Relaxed structures from a DFT study of an As dangling bond (backed by one As, one Ga and one In) near the interface of Al2O3 on As-terminated In0.5Ga0.5As(001)

They can include metastable forms and reference structures, such as a clean host or a free molecule. Learned potentials proposed many of the starting structures, and made any amorphous part.

A reaction's end (Al58As56FGa24H4In24O81, net moment 1 μB), relaxed in r2SCAN:
248
Lattice="11.849 0 0 0 11.7451 0 -0.5169 -0.4714 31.2563" pbc="T T T"
As 0.904 0.798 0.174
As 4.112 4.747 0.212
As 7.887 2.124 0.266
As 10.597 4.858 0.392
H 5.221 5.765 0.427
As 7.989 7.746 0.352
As 0.621 6.529 0.567
As 3.363 9.348 0.619
As 9.434 9.743 0.563
In 11.772 2.779 1.547
In 5.669 8.745 1.584
Ga 2.573 11.486 1.574
Ga 8.456 0.05 1.749
In 5.654 2.964 1.695
In 11.539 8.713 1.825
Ga 2.591 5.721 1.931
Ga 8.949 5.911 1.888
As 4.051 1.305 3.006
As 10.046 1.407 3.102
As 7.329 4.416 3.138
As 4.128 7.201 3.216
As 7.213 10.178 3.201
As 1.375 4.118 3.308
As 1.318 10.146 3.277
As 10.087 7.305 3.501
In 5.614 -0.055 4.643
Ga 8.651 2.84 4.587
Ga 2.805 2.72 4.682
In 5.676 5.735 4.718
Ga 2.735 8.661 4.671
In 11.542 11.636 4.668
In 11.68 5.668 4.77
Ga 8.608 8.757 4.774
As 1.381 1.298 6.135
As 7.289 1.369 6.086
As 4.082 10.16 6.134
As 4.127 4.205 6.169
As 9.989 4.245 6.158
As 1.41 7.198 6.175
As 7.25 7.242 6.179
As 9.999 10.19 6.203
Ga 8.634 -0.083 7.61
In 11.641 2.791 7.602
Ga 2.757 5.708 7.605
Ga 8.641 5.759 7.611
In 11.626 8.67 7.625
Ga 2.727 11.593 7.63
In 5.729 2.78 7.655
In 5.673 8.719 7.653
As 4.114 1.303 9.105
As 10.031 1.336 9.069
As 1.379 4.273 9.075
As 7.3 4.295 9.102
As 4.098 7.178 9.071
As 10.012 7.207 9.092
As 1.38 10.129 9.105
As 7.299 10.189 9.094
Ga 2.752 2.806 10.533
Ga 8.697 2.822 10.524
Ga 2.739 8.618 10.548
In 5.725 -0.127 10.618
In 11.627 -0.127 10.553
In 5.674 5.742 10.583
In 11.597 5.71 10.554
Ga 8.661 8.711 10.561
As 1.365 1.381 11.994
As 7.347 1.409 12.025
As 1.341 7.168 12.012
As 7.282 7.226 12.013
As 4.154 10.045 11.995
As 10.054 10.163 12.043
As 4.102 4.237 12.059
As 10.054 4.205 12.051
Ga 2.771 -0.16 13.307
Ga 8.639 5.709 13.406
Ga 8.744 -0.02 13.483
Ga 2.655 5.668 13.488
In -0.208 8.659 13.515
In -0.182 2.79 13.607
In 5.775 2.843 13.564
In 5.729 8.64 13.605
As 4.125 1.238 14.791
As 1.413 10.248 14.825
As 3.992 7.107 14.94
As 9.954 7.135 14.872
As 7.4 10.269 14.89
As 10.118 1.332 15.146
As 1.38 4.24 15.145
As 7.308 4.415 15.059
Ga 8.771 8.776 16.313
Ga 2.84 8.855 16.28
In 5.617 -0.206 16.376
Ga 2.778 2.512 16.419
Ga 8.695 2.923 16.465
In 11.518 5.781 16.478
In -0.097 -0.236 16.631
In 5.51 5.714 16.583
As 0.746 7.968 17.501
As 6.58 7.964 17.509
H 8.429 0.311 17.727
As 2.123 0.57 17.797
As 7.324 1.352 17.767
As 4.572 3.495 17.752
As 10.63 9.454 17.929
As 4.666 9.594 17.87
As 9.997 4.492 18.233
H 1.066 7.671 18.952
Al 3.03 3.94 19.443
O 9.632 -0.252 19.741
O 1.43 4.656 19.738
Al -0.145 3.736 19.84
O 6.906 5.887 19.812
Al 6.947 7.841 19.899
O 0.02 1.951 19.968
Al 8.659 5.701 19.968
Al 1.594 1.048 20.102
Al 7.493 1.738 20.193
O 6.971 9.616 20.169
O 4.553 0.361 20.305
O 8.798 7.478 20.402
Al 10.43 1.035 20.508
O 9.162 2.321 20.519
Al 8.361 10.663 20.524
O 3.849 5.157 20.555
Al 5.658 10.825 20.607
O 2.767 2.491 20.666
O 6.133 2.797 20.708
Al 4.53 1.97 20.767
Al 5.506 5.741 20.87
O 7.155 0.163 20.953
Al 2.159 5.84 21.03
O 5.488 7.511 21.072
O 1.164 -0.117 21.313
O 2.67 7.52 21.391
O 11.154 3.883 21.552
O 8.769 4.954 21.597
O 0.417 6.401 21.568
Al 9.872 8.244 21.663
O -0.286 8.902 21.866
O 9.145 9.863 21.893
Al 9.375 3.317 22.007
Al 4.181 8.322 21.989
O 4.779 10.039 22.001
O 10.523 0.709 22.281
O 6.277 5.133 22.401
Al 1.115 7.857 22.372
Al 0.665 10.416 22.416
O 4.447 2.668 22.496
Al 6.219 3.331 22.462
O 1.994 4.744 22.481
Al 0.194 4.993 22.586
O 7.835 2.553 22.651
Al 2.726 3.179 22.741
Al 7.966 5.896 22.915
O 9.324 7.16 22.993
O 1.963 9.397 23.021
Al 9.759 10.828 23.246
O 1.252 2.393 23.323
Al 11.43 1.776 23.38
Al 4.852 10.987 23.563
O 5.942 0.761 23.745
O 10.144 2.974 23.66
O 4.152 7.722 23.693
O 11.426 10.741 23.869
O 8.516 0.025 24.039
Al 7.528 1.486 24.032
O 3.581 0.532 24.082
O 1.3 7.262 24.055
O 7.131 7.051 24.232
O 6.157 3.164 24.315
O -0.381 5.156 24.275
Al 4.675 1.953 24.417
O 8.368 4.851 24.379
O 6.189 10.021 24.37
Al 2.633 8.574 24.524
O 9.077 9.432 24.546
O 3.255 3.305 24.598
Al 8.838 7.711 24.628
Al 5.433 7.193 24.772
O 3.82 9.986 24.812
Al 10.005 4.257 24.889
Al 7.757 10.461 25.003
O -0.029 1.378 25.07
Al 6.738 4.634 25.102
Al 1.525 2.386 25.208
Al 0.919 5.983 25.249
O 5.181 5.487 25.265
Al -0.158 -0.325 25.513
Al 3.052 -0.276 25.626
O 7.943 1.666 25.836
Al 3.678 4.606 25.782
O 2.574 5.906 25.891
O 1.422 10.755 25.861
O 9.588 6.967 25.984
Al 5.342 9.872 25.978
O 4.971 1.979 26.247
O 1.004 3.743 26.195
O 2.489 1.322 26.258
O 5.342 8.108 26.299
O 2.309 8.459 26.274
O 9.893 3.46 26.461
O 10.328 0.02 26.609
O 7.104 10.279 26.623
Al 9.565 1.64 26.692
Al 6.585 2.322 26.761
O 6.871 4.09 26.754
O 0.394 6.65 26.803
O 4.411 11.119 26.87
O 11.243 9.273 27.026
Al 10.767 7.571 27.081
Al 1.201 9.602 27.269
O 3.563 3.87 27.427
Al 2.193 7.019 27.384
Al 3.515 2.06 27.507
Al 1.081 3.685 27.945
Al 5.141 7.656 28.018
O 3.807 6.538 28.222
Al 10.662 10.633 28.222
Al 9.688 3.81 28.294
Al 6.755 4.833 28.335
Al 7.652 10.097 28.312
O 0.544 11.141 28.272
O 9.37 2.047 28.442
O 6.892 2.052 28.441
O 6.463 6.563 28.431
O 8.277 8.5 28.468
O 1.826 2.165 28.57
O 1.779 8.449 28.596
Al 4.725 11.241 28.643
O 11.346 4.247 28.651
O 8.482 5.096 28.728
O 1.735 5.247 28.728
O 8.994 11.204 28.71
O 4.669 9.168 28.783
O 4.428 1.369 28.888
O 10.712 7.045 28.867
Al 3.629 4.898 28.958
O 6.484 11.214 29.053
Al 8.019 0.876 29.241
O 5.43 4.11 29.23
Al 8.077 6.955 29.185
O 2.98 11.06 29.208
Al 1.547 0.477 29.293
H 10.762 7.928 29.349
Al 0.099 5.753 29.437
Al 3.023 9.289 29.572
F 10.761 9.488 29.554
Al 5.65 2.358 29.705

A reaction's end (Al58As56FGa24H4In24O81, net moment 1 μB), relaxed in r2SCAN:
248
Lattice="11.849 0 0 0 11.7451 0 -0.5169 -0.4714 31.2563" pbc="T T T"
H 0.213 0.017 0.094
As 4.105 4.708 0.194
As 1.268 1.08 0.296
As 7.9 2.09 0.263
As 8.052 7.711 0.251
As 10.581 4.835 0.367
H 5.208 5.732 0.416
As 0.609 6.501 0.42
As 9.461 9.705 0.515
As 3.437 9.338 0.63
In 5.756 8.66 1.539
Ga 8.435 -0.016 1.696
In 11.631 2.851 1.705
In 5.699 2.965 1.673
In 11.574 8.64 1.737
Ga 2.748 11.416 1.713
Ga 2.558 5.727 1.852
Ga 8.959 5.934 1.859
As 4.127 1.317 3.048
As 10.011 1.315 3.118
As 7.353 4.419 3.128
As 4.135 7.164 3.17
As 1.309 10.102 3.246
As 7.223 10.135 3.189
As 1.405 4.137 3.31
As 10.124 7.304 3.477
Ga 8.652 2.83 4.581
Ga 2.76 8.631 4.639
Ga 2.819 2.718 4.691
In 5.679 5.72 4.701
In 5.663 11.646 4.659
In 11.57 11.595 4.679
In 11.69 5.671 4.773
Ga 8.636 8.738 4.755
As 1.394 1.284 6.128
As 7.312 1.353 6.093
As 10.003 4.229 6.146
As 4.088 10.137 6.119
As 4.145 4.194 6.171
As 1.433 7.19 6.168
As 7.263 7.226 6.159
As 10.012 10.165 6.207
Ga 8.655 -0.099 7.615
In 11.649 2.776 7.598
Ga 2.771 5.697 7.605
Ga 8.647 5.743 7.599
In 11.643 8.649 7.628
In 5.686 8.698 7.641
Ga 2.741 11.573 7.623
In 5.742 2.761 7.658
As 4.123 1.284 9.101
As 10.047 1.322 9.073
As 1.388 4.259 9.067
As 7.311 4.282 9.098
As 4.114 7.165 9.07
As 10.02 7.187 9.085
As 1.392 10.116 9.103
As 7.308 10.172 9.086
Ga 2.76 2.791 10.53
Ga 8.705 2.809 10.525
Ga 2.751 8.605 10.547
In 5.736 -0.145 10.617
In 11.64 -0.144 10.558
In 5.685 5.726 10.585
In 11.605 5.691 10.552
Ga 8.669 8.694 10.556
As 1.373 1.37 11.995
As 7.352 1.395 12.023
As 1.348 7.154 12.007
As 7.29 7.213 12.013
As 4.162 10.032 11.996
As 10.059 10.147 12.04
As 4.108 4.221 12.056
As 10.059 4.191 12.052
Ga 2.779 -0.171 13.309
Ga 8.644 5.695 13.41
Ga 8.748 -0.034 13.484
Ga 2.659 5.652 13.486
In -0.204 8.641 13.513
In -0.18 2.775 13.611
In 5.78 2.828 13.567
In 5.737 8.627 13.608
As 4.128 1.227 14.795
As 1.413 10.237 14.819
As 3.995 7.092 14.934
As 9.958 7.122 14.875
As 7.403 10.259 14.893
As 10.116 1.32 15.149
As 1.379 4.23 15.145
As 7.309 4.403 15.062
Ga 2.84 8.842 16.271
Ga 8.771 8.763 16.317
In 5.62 -0.215 16.383
Ga 2.775 2.501 16.422
Ga 8.693 2.912 16.476
In 11.515 5.766 16.488
In -0.097 -0.249 16.63
In 5.508 5.703 16.587
As 0.747 7.956 17.499
As 6.576 7.955 17.513
H 8.423 0.307 17.742
As 2.116 0.56 17.799
As 7.318 1.346 17.78
As 4.556 3.496 17.759
As 10.632 9.443 17.929
As 4.657 9.58 17.862
As 9.988 4.484 18.245
H 1.074 7.666 18.951
Al 3.015 3.942 19.454
O 9.619 -0.259 19.744
O 1.414 4.655 19.756
O 6.884 5.887 19.824
Al -0.158 3.734 19.867
Al 6.926 7.836 19.91
O 0.01 1.947 19.979
Al 8.639 5.696 19.975
Al 1.583 1.042 20.105
Al 7.483 1.734 20.212
O 6.952 9.612 20.178
O 4.545 0.352 20.306
O 8.783 7.473 20.399
Al 10.42 1.026 20.515
O 9.155 2.315 20.529
Al 8.349 10.657 20.529
O 3.831 5.154 20.567
Al 5.648 10.821 20.632
O 2.756 2.482 20.656
O 6.115 2.788 20.714
Al 4.514 1.96 20.772
Al 5.485 5.741 20.885
O 7.146 0.157 20.967
Al 2.137 5.832 21.053
O 5.463 7.511 21.086
O 1.159 -0.13 21.312
O 2.642 7.511 21.414
O 11.148 3.879 21.58
O 8.751 4.943 21.6
O 0.397 6.384 21.61
Al 9.859 8.233 21.661
O -0.299 8.891 21.866
O 9.135 9.853 21.892
Al 9.363 3.311 22.019
Al 4.151 8.316 22.009
O 4.753 10.033 22.012
O 10.519 0.697 22.286
O 6.259 5.123 22.408
Al 1.088 7.846 22.405
Al 0.654 10.404 22.415
O 4.429 2.653 22.502
Al 6.202 3.322 22.468
O 1.99 4.741 22.505
O 7.818 2.543 22.65
Al 0.19 4.978 22.637
Al 2.717 3.177 22.766
Al 7.951 5.882 22.923
O 9.303 7.152 22.988
O 1.946 9.386 23.04
O 1.24 2.393 23.329
Al 9.746 10.81 23.253
Al 11.422 1.769 23.383
Al 4.827 10.973 23.577
O 5.924 0.746 23.747
O 10.132 2.964 23.67
O 4.119 7.713 23.711
O 11.414 10.717 23.87
O 8.497 0.015 24.029
Al 7.51 1.476 24.032
O 3.563 0.515 24.104
O 1.24 7.28 24.107
O 7.113 7.034 24.235
O 6.141 3.152 24.318
O -0.395 5.148 24.327
Al 4.664 1.937 24.426
O 8.348 4.834 24.383
O 6.163 10 24.367
O 9.055 9.428 24.537
O 3.243 3.287 24.613
Al 8.826 7.707 24.623
Al 2.601 8.566 24.56
Al 5.414 7.187 24.778
O 3.797 9.966 24.835
Al 9.982 4.24 24.907
Al 7.731 10.455 24.991
O -0.022 1.35 25.062
Al 6.706 4.636 25.103
Al 1.517 2.362 25.223
O 5.138 5.48 25.251
Al 0.841 6.04 25.336
Al -0.16 -0.346 25.509
Al 3.034 -0.301 25.648
O 7.931 1.648 25.833
Al 3.634 4.613 25.783
O 2.511 5.895 25.933
O 1.403 10.714 25.886
O 9.602 6.969 25.955
Al 5.33 9.853 25.988
O 1.004 3.697 26.226
O 2.481 1.296 26.284
O 4.973 1.955 26.25
O 5.349 8.092 26.307
O 2.28 8.42 26.313
O 9.889 3.411 26.458
O 10.335 -0.011 26.603
O 7.081 10.287 26.611
Al 9.557 1.595 26.685
O 6.837 4.096 26.75
Al 6.586 2.331 26.755
O 4.402 11.103 26.882
O 0.335 6.653 26.952
O 11.226 9.248 27.148
Al 10.642 7.574 27.202
Al 1.182 9.559 27.31
O 3.567 3.862 27.425
Al 3.544 2.052 27.497
Al 2.211 6.985 27.461
Al 1.12 3.671 27.967
Al 5.249 7.626 28.04
O 3.88 6.528 28.242
Al 9.714 3.73 28.291
Al 6.782 4.841 28.347
Al 7.668 10.077 28.282
Al 10.666 10.635 28.273
O 0.565 11.161 28.293
O 9.38 1.981 28.439
O 6.895 2.051 28.434
O 6.622 6.576 28.396
O 8.35 8.512 28.389
O 1.88 2.159 28.599
O 1.816 8.439 28.644
Al 4.758 11.234 28.641
O -0.473 4.147 28.662
O 1.741 5.285 28.687
O 8.98 11.202 28.682
O 8.488 4.93 28.753
O 10.333 6.792 28.787
O 4.724 9.148 28.787
O 4.446 1.361 28.89
Al 3.651 4.891 28.951
Al 8.45 6.891 29.042
O 6.507 11.208 29.048
Al 1.623 0.466 29.23
Al 7.999 0.848 29.214
O 5.438 4.118 29.232
Al -0.043 5.809 29.219
O 3.025 11.043 29.232
Al 3.085 9.269 29.576
Al 5.661 2.368 29.693
F 10.805 9.763 29.749

A reaction's end (Al58As56FGa24H4In24O81, net moment 1 μB), relaxed in r2SCAN:
248
Lattice="11.849 0 0 0 11.7451 0 -0.5169 -0.4714 31.2563" pbc="T T T"
As 0.92 0.79 0.178
As 4.102 4.714 0.187
As 7.895 2.074 0.265
As 10.599 4.864 0.347
As 0.608 6.54 0.33
As 8.068 7.719 0.262
H 5.181 5.766 0.4
As 9.454 9.723 0.656
As 3.948 9.929 0.659
In 11.767 2.806 1.515
In 5.705 3.002 1.668
In 5.923 8.626 1.711
In 11.618 8.642 1.743
Ga 2.575 11.694 1.709
Ga 8.458 0.01 1.778
Ga 2.507 5.721 1.793
Ga 9.001 5.961 1.861
As 4.106 1.413 3.075
As 10.05 1.427 3.078
As 7.368 4.462 3.105
As 4.057 7.231 3.102
As 1.351 10.135 3.213
As 1.361 4.164 3.278
As 7.237 10.224 3.318
As 10.139 7.346 3.485
Ga 8.67 2.87 4.57
In 5.685 5.795 4.637
In 11.571 11.66 4.616
In 5.606 -0.034 4.697
Ga 2.814 2.819 4.689
Ga 2.754 8.698 4.656
In 11.683 5.697 4.767
Ga 8.672 8.793 4.794
As 1.398 1.332 6.099
As 7.309 1.409 6.085
As 4.154 4.292 6.149
As 7.261 7.272 6.145
As 9.998 4.267 6.151
As 1.431 7.227 6.157
As 4.074 10.178 6.15
As 10.058 10.232 6.206
Ga 2.721 -0.116 7.625
Ga 8.662 -0.047 7.601
In 5.745 2.832 7.636
In 11.653 2.807 7.586
Ga 2.776 5.758 7.607
Ga 8.639 5.781 7.593
In 5.695 8.738 7.645
In 11.659 8.698 7.628
As 4.124 1.345 9.078
As 10.047 1.368 9.07
As 1.391 4.301 9.052
As 7.309 4.33 9.102
As 4.116 7.215 9.076
As 10.018 7.233 9.069
As 1.391 10.165 9.113
As 7.319 10.219 9.075
Ga 2.76 2.836 10.522
Ga 8.704 2.85 10.522
In 11.602 5.732 10.535
In 5.735 -0.094 10.594
In 11.63 -0.102 10.561
In 5.681 5.768 10.59
Ga 2.753 8.653 10.551
Ga 8.673 8.736 10.55
As 1.374 1.411 11.988
As 7.352 1.432 12.016
As 10.062 4.233 12.044
As 1.346 7.191 11.996
As 7.294 7.253 12.008
As 4.171 10.08 11.987
As 10.057 10.182 12.042
As 4.107 4.259 12.055
Ga 2.779 -0.133 13.302
Ga 8.645 5.731 13.407
Ga 8.743 -0.001 13.481
Ga 2.654 5.69 13.479
In -0.205 8.671 13.511
In -0.18 2.813 13.603
In 5.779 2.86 13.563
In 5.739 8.667 13.599
As 4.128 1.259 14.792
As 1.418 10.267 14.812
As 3.996 7.13 14.924
As 9.959 7.151 14.877
As 7.402 10.29 14.894
As 10.117 1.353 15.139
As 1.379 4.264 15.14
As 7.311 4.433 15.057
Ga 8.77 8.792 16.317
Ga 2.841 8.872 16.27
In 5.615 -0.187 16.381
Ga 2.774 2.534 16.417
Ga 8.694 2.938 16.471
In 11.515 5.791 16.491
In -0.097 -0.221 16.618
In 5.502 5.731 16.575
As 0.749 7.983 17.496
As 6.578 7.973 17.511
H 8.424 0.328 17.725
As 2.116 0.586 17.788
As 7.319 1.369 17.77
As 4.556 3.524 17.751
As 10.635 9.473 17.925
As 4.664 9.603 17.863
As 9.995 4.492 18.244
H 1.079 7.701 18.948
Al 3.014 3.94 19.455
O 9.608 -0.255 19.737
O 1.412 4.652 19.764
O 6.882 5.884 19.822
Al -0.158 3.73 19.869
Al 6.924 7.829 19.909
O 0.009 1.943 19.978
Al 8.638 5.692 19.973
Al 1.584 1.037 20.101
Al 7.479 1.732 20.204
O 6.95 9.602 20.181
O 4.529 0.342 20.307
O 8.785 7.468 20.389
Al 10.416 1.025 20.509
O 9.152 2.314 20.523
Al 8.342 10.653 20.523
O 3.828 5.145 20.576
Al 5.636 10.808 20.617
O 2.756 2.478 20.653
O 6.106 2.78 20.711
Al 4.508 1.947 20.78
Al 5.482 5.734 20.884
O 7.135 0.152 20.951
Al 2.134 5.82 21.067
O 5.458 7.502 21.087
O 1.165 -0.142 21.303
O 2.637 7.496 21.43
O 11.145 3.871 21.582
O 8.748 4.935 21.597
O 0.396 6.371 21.633
Al 9.862 8.227 21.651
O -0.293 8.877 21.865
O 9.141 9.848 21.878
Al 9.363 3.304 22.017
Al 4.147 8.304 22.018
O 4.747 10.021 22.006
O 10.518 0.694 22.279
O 6.255 5.114 22.407
Al 1.085 7.831 22.429
Al 0.665 10.391 22.408
O 4.426 2.639 22.505
Al 6.197 3.313 22.465
O 1.989 4.727 22.517
O 7.816 2.538 22.644
Al 0.189 4.96 22.649
Al 2.716 3.164 22.776
Al 7.946 5.874 22.921
O 9.301 7.142 22.973
O 1.949 9.37 23.048
Al 9.754 10.809 23.235
O 1.237 2.378 23.337
Al 11.418 1.752 23.391
Al 4.833 10.958 23.569
O 5.929 0.731 23.745
O 10.131 2.954 23.671
O 4.116 7.699 23.721
O 11.419 10.713 23.853
O 8.502 0.011 24.01
Al 7.512 1.469 24.025
O 3.569 0.498 24.097
O 1.227 7.28 24.143
O 7.116 7.032 24.226
O 6.139 3.137 24.315
O -0.393 5.134 24.341
Al 4.666 1.918 24.427
O 8.341 4.824 24.383
O 6.17 9.981 24.353
O 9.061 9.425 24.521
O 3.246 3.271 24.616
Al 8.829 7.705 24.603
Al 2.599 8.563 24.578
Al 5.42 7.178 24.778
O 3.812 9.951 24.835
Al 9.976 4.233 24.907
Al 7.736 10.452 24.968
O -0.027 1.327 25.07
Al 6.703 4.615 25.106
Al 1.513 2.342 25.23
O 5.141 5.47 25.255
Al 0.837 6.019 25.363
Al -0.15 -0.384 25.506
Al 3.045 -0.315 25.642
O 7.938 1.638 25.823
Al 3.637 4.594 25.786
O 1.428 10.676 25.839
O 2.511 5.877 25.946
O 9.621 6.962 25.923
Al 5.342 9.845 25.98
O 1.011 3.683 26.23
O 2.483 1.276 26.278
O 4.976 1.922 26.25
O 5.37 8.085 26.311
O 2.307 8.398 26.344
O 9.888 3.403 26.455
O 10.325 -0.028 26.585
O 7.09 10.307 26.59
Al 9.566 1.588 26.67
Al 6.588 2.3 26.755
O 6.832 4.067 26.75
O 4.403 11.075 26.889
O 0.332 6.625 27.012
O 11.253 9.255 27.028
Al 10.634 7.599 27.173
Al 1.2 9.553 27.299
O 3.584 3.834 27.422
Al 3.536 2.023 27.505
Al 2.24 6.956 27.479
Al 1.129 3.645 27.974
Al 5.266 7.606 28.039
O 3.902 6.503 28.248
Al 10.689 10.637 28.203
O 0.59 11.155 28.223
Al 9.723 3.716 28.292
Al 6.786 4.805 28.35
O 8.311 8.497 28.349
Al 7.671 10.078 28.257
O 6.913 2.022 28.431
O 9.4 1.962 28.43
O 6.625 6.542 28.399
O 1.885 2.136 28.601
O -0.466 4.155 28.637
Al 4.756 11.223 28.647
O 8.49 4.909 28.746
O 1.767 5.265 28.669
O 10.298 6.799 28.741
O 1.814 8.408 28.675
O 9.004 11.175 28.691
O 4.718 9.11 28.802
O 4.455 1.336 28.89
Al 3.665 4.86 28.948
Al 8.439 6.877 29.005
O 6.51 11.182 29.044
Al -0.036 5.846 29.092
Al 8.033 0.837 29.22
O 5.446 4.084 29.238
O 3.011 11.02 29.227
Al 1.579 0.449 29.286
F 10.885 9.591 29.543
Al 3.083 9.253 29.56
Al 5.678 2.332 29.693
H 9.275 9.502 30.48

A reaction's end (Al58As56FGa24H4In24O81, net moment 1 μB), relaxed in r2SCAN:
248
Lattice="11.849 0 0 0 11.7451 0 -0.5169 -0.4714 31.2563" pbc="T T T"
As 4.114 4.694 0.189
As 1.389 1.153 0.298
As 7.901 2.047 0.271
As 8.021 7.673 0.259
As 10.569 4.807 0.365
H 5.212 5.72 0.432
As 0.607 6.462 0.431
As 3.425 9.293 0.615
As 9.441 9.646 0.647
In 5.736 8.645 1.573
In 11.613 2.801 1.684
In 5.692 2.934 1.672
Ga 2.731 11.376 1.684
Ga 8.399 11.676 1.742
In 11.604 8.58 1.789
Ga 2.556 5.685 1.857
Ga 8.942 5.913 1.859
As 4.104 1.295 3.045
As 9.993 1.286 3.125
As 7.343 4.394 3.128
As 4.116 7.137 3.184
As 7.16 10.126 3.245
As 1.38 4.103 3.308
As 1.306 10.092 3.26
As 10.101 7.267 3.492
Ga 8.641 2.809 4.583
Ga 2.801 2.694 4.688
In 5.67 5.694 4.706
Ga 2.75 8.61 4.652
In 5.616 11.635 4.693
In 11.554 11.578 4.69
In 11.672 5.639 4.784
Ga 8.611 8.717 4.762
As 1.381 1.265 6.136
As 7.296 1.339 6.099
As 4.06 10.116 6.146
As 4.128 4.171 6.171
As 9.987 4.202 6.158
As 1.415 7.168 6.171
As 7.247 7.203 6.169
As 9.996 10.142 6.21
Ga 8.642 -0.116 7.616
In 11.638 2.756 7.607
Ga 2.759 5.679 7.606
Ga 8.634 5.723 7.606
In 11.629 8.631 7.634
In 5.675 8.68 7.65
Ga 2.718 11.554 7.64
In 5.731 2.747 7.663
As 4.111 1.27 9.105
As 10.033 1.305 9.076
As 1.378 4.245 9.071
As 7.297 4.268 9.106
As 4.099 7.148 9.074
As 10.007 7.17 9.09
As 1.371 10.098 9.116
As 7.297 10.158 9.09
Ga 2.753 2.779 10.533
Ga 8.696 2.795 10.526
In 5.727 -0.157 10.62
In 11.625 -0.155 10.566
In 5.674 5.715 10.59
In 11.597 5.68 10.555
Ga 2.74 8.59 10.552
Ga 8.66 8.682 10.56
As 1.365 1.359 11.996
As 7.345 1.385 12.025
As 1.34 7.142 12.012
As 7.28 7.204 12.015
As 4.154 10.02 11.997
As 10.048 10.135 12.046
As 4.101 4.211 12.06
As 10.053 4.179 12.052
Ga 2.774 -0.18 13.309
Ga 8.64 5.688 13.407
Ga 8.742 -0.041 13.486
Ga 2.655 5.644 13.489
In -0.209 8.636 13.515
In -0.181 2.768 13.611
In 5.778 2.822 13.568
In 5.731 8.621 13.61
As 4.126 1.221 14.793
As 1.409 10.232 14.821
As 3.99 7.087 14.937
As 9.953 7.116 14.871
As 7.397 10.255 14.894
As 10.116 1.314 15.148
As 1.378 4.223 15.147
As 7.309 4.399 15.06
Ga 2.839 8.84 16.272
Ga 8.767 8.758 16.312
In 5.616 -0.217 16.384
Ga 2.777 2.496 16.422
Ga 8.696 2.91 16.472
In 11.516 5.767 16.482
In -0.097 -0.251 16.634
In 5.512 5.702 16.585
As 0.744 7.956 17.499
As 6.576 7.955 17.51
H 8.426 0.302 17.73
As 2.122 0.555 17.797
As 7.324 1.345 17.775
As 4.566 3.491 17.752
As 10.626 9.441 17.925
As 4.656 9.578 17.862
As 9.998 4.492 18.243
H 1.064 7.663 18.951
Al 3.036 3.961 19.447
O 9.647 -0.233 19.732
O 1.436 4.677 19.748
O 6.906 5.904 19.82
Al -0.136 3.759 19.86
Al 6.948 7.855 19.904
O 0.035 1.973 19.969
Al 8.66 5.714 19.972
Al 1.605 1.064 20.098
Al 7.509 1.751 20.202
O 6.978 9.634 20.158
O 4.577 0.376 20.292
O 8.803 7.492 20.396
Al 10.445 1.053 20.503
O 9.178 2.339 20.519
Al 8.378 10.677 20.512
O 2.78 2.503 20.647
O 3.856 5.174 20.556
Al 5.678 10.844 20.622
O 6.146 2.811 20.704
Al 4.542 1.986 20.755
Al 5.509 5.762 20.881
O 7.177 0.175 20.962
Al 2.162 5.854 21.043
O 5.488 7.532 21.08
O 1.181 -0.101 21.309
O 2.668 7.532 21.399
O 11.174 3.899 21.575
O 8.777 4.965 21.598
O 0.423 6.405 21.603
Al 9.884 8.255 21.655
O -0.272 8.913 21.852
O 9.161 9.876 21.878
Al 9.389 3.332 22.013
Al 4.174 8.341 21.998
O 4.779 10.056 21.998
O 10.541 0.727 22.275
O 6.284 5.146 22.404
Al 1.115 7.87 22.389
Al 0.681 10.426 22.405
O 4.457 2.678 22.489
Al 6.23 3.344 22.458
O 2.02 4.768 22.497
O 7.846 2.566 22.645
Al 0.218 4.999 22.631
Al 2.747 3.202 22.754
Al 7.979 5.906 22.921
O 9.335 7.173 22.984
O 1.98 9.409 23.018
Al 9.773 10.84 23.235
O 1.269 2.424 23.314
Al 11.453 1.797 23.366
Al 4.856 10.997 23.562
O 5.952 0.767 23.738
O 10.16 2.988 23.665
O 4.144 7.734 23.7
O 11.438 10.742 23.853
O 8.526 0.041 24.019
Al 7.536 1.501 24.027
O 3.591 0.539 24.088
O 1.262 7.316 24.094
O 7.142 7.062 24.225
O 6.169 3.171 24.309
O -0.369 5.175 24.323
O 6.191 10.019 24.348
Al 4.692 1.958 24.416
O 8.374 4.859 24.386
Al 2.626 8.597 24.547
O 9.087 9.454 24.52
O 3.272 3.307 24.604
Al 8.856 7.734 24.618
Al 5.441 7.207 24.765
O 3.831 9.989 24.816
Al 10.01 4.261 24.903
O 0.014 1.372 25.04
Al 7.758 10.474 24.968
Al 6.731 4.652 25.1
Al 1.549 2.382 25.212
O 5.164 5.501 25.241
Al 0.861 6.084 25.324
Al -0.121 -0.318 25.489
Al 3.064 -0.281 25.63
O 7.955 1.666 25.83
Al 3.657 4.637 25.773
O 1.438 10.712 25.829
O 2.527 5.913 25.923
O 9.626 7.014 25.963
Al 5.358 9.869 25.97
O 5.002 1.968 26.24
O 1.029 3.705 26.223
O 2.51 1.31 26.273
O 5.375 8.11 26.296
O 2.32 8.44 26.301
O 9.912 3.433 26.455
O 10.38 0.027 26.594
O 7.115 10.293 26.588
Al 9.582 1.621 26.676
O 6.857 4.109 26.746
Al 6.61 2.344 26.758
O 0.359 6.693 26.939
O 4.426 11.11 26.873
Al 10.668 7.61 27.214
O 11.258 9.284 27.184
Al 1.224 9.589 27.29
O 3.601 3.885 27.413
Al 3.572 2.074 27.484
Al 2.232 7.008 27.453
Al 1.143 3.689 27.96
Al 5.271 7.641 28.028
O 3.902 6.544 28.235
O 0.657 11.23 28.206
Al 9.738 3.743 28.292
Al 6.802 4.853 28.343
Al 7.71 10.089 28.251
Al 10.742 10.727 28.257
O 9.407 1.992 28.433
O 6.925 2.071 28.438
O 6.645 6.59 28.382
O 8.386 8.523 28.398
O 1.923 2.189 28.591
O 1.847 8.468 28.629
Al 4.792 11.242 28.631
O -0.45 4.162 28.66
O 8.511 4.948 28.744
O 1.759 5.307 28.681
O 9.019 11.211 28.659
O 10.364 6.814 28.797
O 4.757 9.16 28.785
O 4.477 1.372 28.87
Al 3.673 4.907 28.946
Al 8.468 6.894 29.039
O 6.547 11.217 29.021
Al 1.682 0.49 29.222
Al 8.024 0.85 29.206
O 5.461 4.133 29.235
Al -0.021 5.817 29.231
O 3.074 11.056 29.253
Al 3.117 9.279 29.576
Al 5.681 2.378 29.693
F 10.988 10.021 29.8
H 9.252 9.412 30.467
